Relaxed surfaces of LiNaMgTlSbSe4 (P63mc)

Miller indices refer to the conventional cell with roughly a = 4.2 Å, c = 29.4 Å. A slab's termination, or an adsorbate's site, needn't be the most stable one. Unless it was free, the lattice is the bulk crystal's, which may come from another functional.

A (0001) slab (4 Li, 4 Mg, 4 Na, 4 Sb, 16 Se and 4 Tl atoms), relaxed in r2SCAN+rVV10 with the first 26 atoms held:
36
Lattice="4.1932 0 0 0 7.2628 0 0 0 44.3281" pbc="T T F"
Se 0 2.421 12.691
Se 2.097 6.052 12.691
Na 2.097 1.21 14.631
Na 0 4.842 14.631
Se 0 0 16.302
Se 2.097 3.631 16.302
Li 0 2.421 16.876
Li 2.097 6.052 16.876
Mg 0 0 18.838
Mg 2.097 3.631 18.838
Se 0 2.421 19.729
Se 2.097 6.052 19.729
Tl 2.097 1.21 22.164
Tl 0 4.842 22.164
Se 0 2.421 24.244
Se 2.097 6.052 24.244
Sb 0 0 25.881
Sb 2.097 3.631 25.881
Se 2.097 1.21 27.445
Se 0 4.842 27.445
Na 0 2.421 29.385
Na 2.097 6.052 29.385
Se 0 0 31.056
Se 2.097 3.631 31.056
Li 2.097 1.21 31.63
Li 0 4.842 31.63
Tl 2.097 6.046 7.636
Se 2.097 1.167 9.448
Se 0 4.876 9.494
Sb 0 0.037 10.954
Sb 2.097 3.73 11.249
Mg 2.097 3.677 33.551
Mg 0 7.232 33.601
Se 2.097 1.25 34.517
Se 0 4.824 34.505
Tl 0 2.558 36.49

A (10-10) slab (6 Li, 6 Mg, 6 Na, 6 Sb, 24 Se and 6 Tl atoms), relaxed in r2SCAN+rVV10 with the first 34 atoms held:
54
Lattice="4.1932 0 0 0 29.5081 0 0 0 30.5562" pbc="T T F"
Se 2.097 7.715 12.252
Li 2.097 11.9 12.252
Se 2.097 14.753 12.252
Se 2.097 19.268 12.252
Na 2.097 24.409 12.252
Sb 0 6.151 13.462
Se 0 11.326 13.462
Mg 0 13.862 13.462
Sb 0 20.905 13.462
Se 0 26.08 13.462
Mg 0 28.616 13.462
Se 2.097 -0.001 14.673
Se 2.097 4.514 14.673
Na 2.097 9.655 14.673
Tl 2.097 17.188 14.673
Se 2.097 22.469 14.673
Li 2.097 26.654 14.673
Tl 0 2.434 15.883
Se 0 7.715 15.883
Li 0 11.9 15.883
Se 0 14.753 15.883
Se 0 19.268 15.883
Na 0 24.409 15.883
Sb 2.097 6.151 17.094
Se 2.097 11.326 17.094
Mg 2.097 13.862 17.094
Sb 2.097 20.905 17.094
Se 2.097 26.08 17.094
Mg 2.097 28.616 17.094
Se 0 -0.001 18.304
Se 0 4.514 18.304
Na 0 9.655 18.304
Se 0 22.469 18.304
Li 0 26.654 18.304
Tl 2.097 17.038 7.554
Li 0 12.103 8.643
Se 0 14.833 8.603
Se 0 19.171 8.839
Se 2.097 11.383 9.716
Mg 2.097 13.924 9.814
Sb 2.097 20.67 10.011
Na 0 9.633 11.053
Tl 0 17.016 11.093
Se 0 22.434 11.188
Se 2.097 7.68 19.368
Tl 2.097 2.262 19.463
Na 2.097 24.387 19.503
Sb 0 5.916 20.546
Mg 0 28.678 20.742
Se 0 26.137 20.84
Se 2.097 4.417 21.717
Li 2.097 26.857 21.913
Se 2.097 0.079 21.953
Tl 0 2.284 23.002

A (0001) slab (2 Li, 2 Mg, 2 Na, 2 Sb, 8 Se and 2 Tl atoms), relaxed in r2SCAN+rVV10 with the first 11 atoms held:
18
Lattice="4.1932 0 0 -2.0966 3.6314 0 0 0 41.8935" pbc="T T F"
Se 0 2.421 12.691
Na 2.097 1.21 14.631
Se 0 0 16.302
Li 0 2.421 16.876
Mg 0 0 18.838
Se 0 2.421 19.729
Tl 2.097 1.21 22.164
Se 0 2.421 24.244
Sb 0 0 25.881
Se 2.097 1.21 27.445
Na 0 2.421 29.385
Tl 0 2.421 7.656
Se 2.097 1.21 9.493
Sb 0 0 11.198
Se 0 0 30.995
Li 2.097 1.21 31.736
Mg 0 0 33.666
Se 2.097 1.21 34.332

A (21-30) slab (16 Li, 16 Mg, 16 Na, 16 Sb, 64 Se and 16 Tl atoms), relaxed in r2SCAN+rVV10 with the first 66 atoms held:
144
Lattice="11.0942 0 0 0 29.5081 0 0 0 27.6305" pbc="T T F"
Se 1.585 -0.001 11.528
Se 1.585 4.514 11.528
Na 1.585 9.655 11.528
Tl 1.585 17.188 11.528
Se 1.585 22.469 11.528
Li 1.585 26.654 11.528
Tl 3.962 2.434 11.985
Se 3.962 7.715 11.985
Li 3.962 11.9 11.985
Se 3.962 14.753 11.985
Se 3.962 19.268 11.985
Na 3.962 24.409 11.985
Sb 6.34 6.151 12.443
Se 6.34 11.326 12.443
Mg 6.34 13.862 12.443
Sb 6.34 20.905 12.443
Se 6.34 26.08 12.443
Mg 6.34 28.616 12.443
Se 8.717 -0.001 12.9
Se 8.717 4.514 12.9
Na 8.717 9.655 12.9
Tl 8.717 17.188 12.9
Se 8.717 22.469 12.9
Li 8.717 26.654 12.9
Tl 0 2.434 13.358
Se 0 7.715 13.358
Li 0 11.9 13.358
Se 0 14.753 13.358
Se 0 19.268 13.358
Na 0 24.409 13.358
Sb 2.377 6.151 13.815
Se 2.377 11.326 13.815
Mg 2.377 13.862 13.815
Sb 2.377 20.905 13.815
Se 2.377 26.08 13.815
Mg 2.377 28.616 13.815
Se 4.755 -0.001 14.273
Se 4.755 4.514 14.273
Na 4.755 9.655 14.273
Tl 4.755 17.188 14.273
Se 4.755 22.469 14.273
Li 4.755 26.654 14.273
Tl 7.132 2.434 14.73
Se 7.132 7.715 14.73
Li 7.132 11.9 14.73
Se 7.132 14.753 14.73
Se 7.132 19.268 14.73
Na 7.132 24.409 14.73
Sb 9.509 6.151 15.188
Se 9.509 11.326 15.188
Mg 9.509 13.862 15.188
Sb 9.509 20.905 15.188
Se 9.509 26.08 15.188
Mg 9.509 28.616 15.188
Se 0.792 -0.001 15.645
Se 0.792 4.514 15.645
Na 0.792 9.655 15.645
Tl 0.792 17.188 15.645
Se 0.792 22.469 15.645
Li 0.792 26.654 15.645
Tl 3.17 2.434 16.103
Se 3.17 7.715 16.103
Li 3.17 11.9 16.103
Se 3.17 14.753 16.103
Se 3.17 19.268 16.103
Na 3.17 24.409 16.103
Tl 2.547 16.927 7.206
Li 4.752 12.015 7.769
Se 4.744 14.753 7.764
Se 4.603 18.997 7.993
Se 7.177 11.374 8.174
Mg 6.884 13.778 8.566
Tl 9.869 17.009 8.674
Sb 7.376 21.08 8.715
Na 9.365 9.588 8.888
Se 9.538 22.515 8.941
Se 0.8 14.764 9.174
Li 0.869 12.093 9.263
Se 0.849 19.197 9.27
Na 0.867 24.485 9.343
Se 0.652 7.877 9.426
Se 3.183 11.377 9.595
Mg 3.214 13.931 9.643
Sb 3.21 20.39 9.589
Se 3.21 26.13 9.62
Mg 3.382 28.546 10.037
Sb 3.166 6.009 10.099
Na 5.595 9.795 10.063
Tl 5.58 17.042 10.086
Se 5.726 22.486 10.142
Li 5.568 26.745 10.141
Se 5.706 29.443 10.116
Se 5.447 4.583 10.243
Tl 7.595 2.476 10.502
Se 7.953 19.275 10.539
Li 7.957 11.875 10.564
Se 7.992 14.761 10.61
Se 7.931 7.825 10.745
Na 8.038 24.299 10.746
Sb 10.244 6.555 10.999
Se 10.341 11.364 11.005
Mg 10.386 13.897 11.05
Se 10.254 26.114 10.956
Sb 10.457 20.97 11.089
Mg 10.396 28.51 11.328
Mg 5.452 13.756 16.302
Sb 5.391 6.216 16.542
Sb 5.604 21.309 16.631
Se 5.508 26.118 16.625
Mg 5.463 28.651 16.581
Se 5.595 11.36 16.675
Na 7.811 9.545 16.884
Se 7.918 22.579 16.885
Se 7.857 0.007 17.02
Se 7.895 4.521 17.091
Tl 8.254 17.23 17.129
Li 7.892 26.629 17.067
Se 10.402 19.337 17.387
Tl 10.269 2.288 17.545
Se 10.123 7.732 17.488
Li 10.281 11.991 17.489
Se 10.143 14.689 17.514
Sb 1.589 20.763 17.532
Mg 1.373 13.792 17.593
Na 10.254 24.549 17.568
Sb 1.544 5.636 18.041
Se 1.545 11.376 18.01
Se 1.571 26.131 18.036
Mg 1.541 28.685 17.987
Se 4.102 22.631 18.204
Na 3.888 9.731 18.287
Se 3.905 4.443 18.36
Li 3.885 26.847 18.367
Se 3.954 0.01 18.457
Se 6.311 7.761 18.69
Na 6.484 24.342 18.743
Sb 8.472 6.326 18.915
Tl 5.98 2.255 18.957
Mg 8.964 28.532 19.065
Se 8.672 26.128 19.457
Se 0.152 4.243 19.638
Se 0.011 -0.001 19.867
Li 0.003 26.769 19.861
Tl 2.208 2.173 20.425

A (10-12) slab (12 Li, 12 Mg, 12 Na, 12 Sb, 48 Se and 12 Tl atoms), relaxed in r2SCAN+rVV10 with the first 42 atoms held:
108
Lattice="8.3864 0 0 0 30.3888 0 0 0 25.3985" pbc="T T F"
Sb 2.097 5.105 10.936
Sb 6.29 5.105 10.936
Sb 0 20.299 10.936
Sb 4.193 20.299 10.936
Li 0 10.977 11.135
Li 4.193 10.977 11.135
Tl 2.097 16.401 11.223
Tl 6.29 16.401 11.223
Se 0 3.226 11.72
Se 4.193 3.226 11.72
Se 0 13.747 11.817
Se 4.193 13.747 11.817
Se 2.097 10.13 12.173
Se 6.29 10.13 12.173
Se 0 25.324 12.173
Se 4.193 25.324 12.173
Tl 2.097 0.917 12.399
Tl 6.29 0.917 12.399
Se 2.097 21.529 12.485
Se 6.29 21.529 12.485
Mg 2.097 12.592 12.779
Mg 6.29 12.592 12.779
Mg 0 27.786 12.779
Mg 4.193 27.786 12.779
Na 0 8.218 12.949
Na 4.193 8.218 12.949
Se 0 18.131 12.896
Se 4.193 18.131 12.896
Li 2.097 25.593 13.486
Li 6.29 25.593 13.486
Se 2.097 6.045 13.661
Se 6.29 6.045 13.661
Na 0 23.123 14.124
Na 4.193 23.123 14.124
Se 2.097 28.363 14.168
Se 6.29 28.363 14.168
Sb 0 4.237 14.462
Sb 4.193 4.237 14.462
Sb 2.097 19.431 14.462
Sb 6.29 19.431 14.462
Li 2.097 10.109 14.661
Li 6.29 10.109 14.661
Sb 0.011 5.573 7.741
Li 2.094 12.118 7.656
Li 6.3 12.095 7.663
Tl 4.332 17.138 7.677
Tl 8.243 17.151 7.654
Sb 2.096 21.356 7.941
Se 2.016 4.036 8.217
Se 6.294 4.163 8.21
Se 6.292 14.715 8.266
Se 2.103 14.79 8.305
Se 2.094 26.03 8.427
Se 4.191 11.138 8.534
Se 6.295 26.052 8.492
Se 0.01 11.127 8.556
Tl 4.237 1.895 9.036
Tl 8.293 1.872 8.956
Se 0.061 22.36 9.123
Se 4.131 22.363 9.109
Mg 0.017 13.594 9.249
Mg 4.184 13.593 9.259
Se 2.085 19.015 9.274
Na 6.206 9.149 9.378
Na 2.181 9.158 9.383
Se 6.321 18.905 9.474
Li 0.016 25.809 9.537
Li 4.18 25.791 9.511
Mg 2.096 28.096 9.651
Mg 6.299 28.128 9.712
Se 0.001 6.994 9.967
Se 4.22 6.858 10.302
Na 2.097 23.986 10.603
Na 6.291 24.014 10.604
Se 4.166 29.291 10.613
Se 0.037 29.259 10.654
Tl 4.213 15.614 14.722
Tl 8.37 15.555 14.715
Se 6.256 2.415 15.087
Se 2.113 2.35 15.358
Se 2.081 12.942 15.389
Se 6.307 12.94 15.388
Se 4.198 9.303 15.829
Se 8.381 9.271 15.815
Se 8.369 20.677 15.854
Se 2.113 24.525 15.873
Se 6.271 24.512 15.872
Mg 0 11.691 16.012
Mg 4.194 11.73 15.99
Tl 4.279 30.196 16.021
Tl 8.302 30.179 16.017
Se 4.197 20.661 16.262
Na 2.098 7.352 16.406
Na 6.287 7.359 16.422
Se 2.144 17.294 16.447
Se 6.266 17.329 16.444
Mg 2.112 27.133 16.449
Mg 6.272 27.105 16.444
Li 0.001 25.231 16.915
Li 4.189 25.205 17.013
Se 0.096 5.25 17.077
Se 4.106 5.257 17.054
Na 1.958 22.117 17.172
Na 6.419 22.119 17.205
Sb 2.101 3.747 17.6
Sb 4.191 18.322 17.559
Se 8.379 27.593 17.711
Se 4.198 27.594 17.753
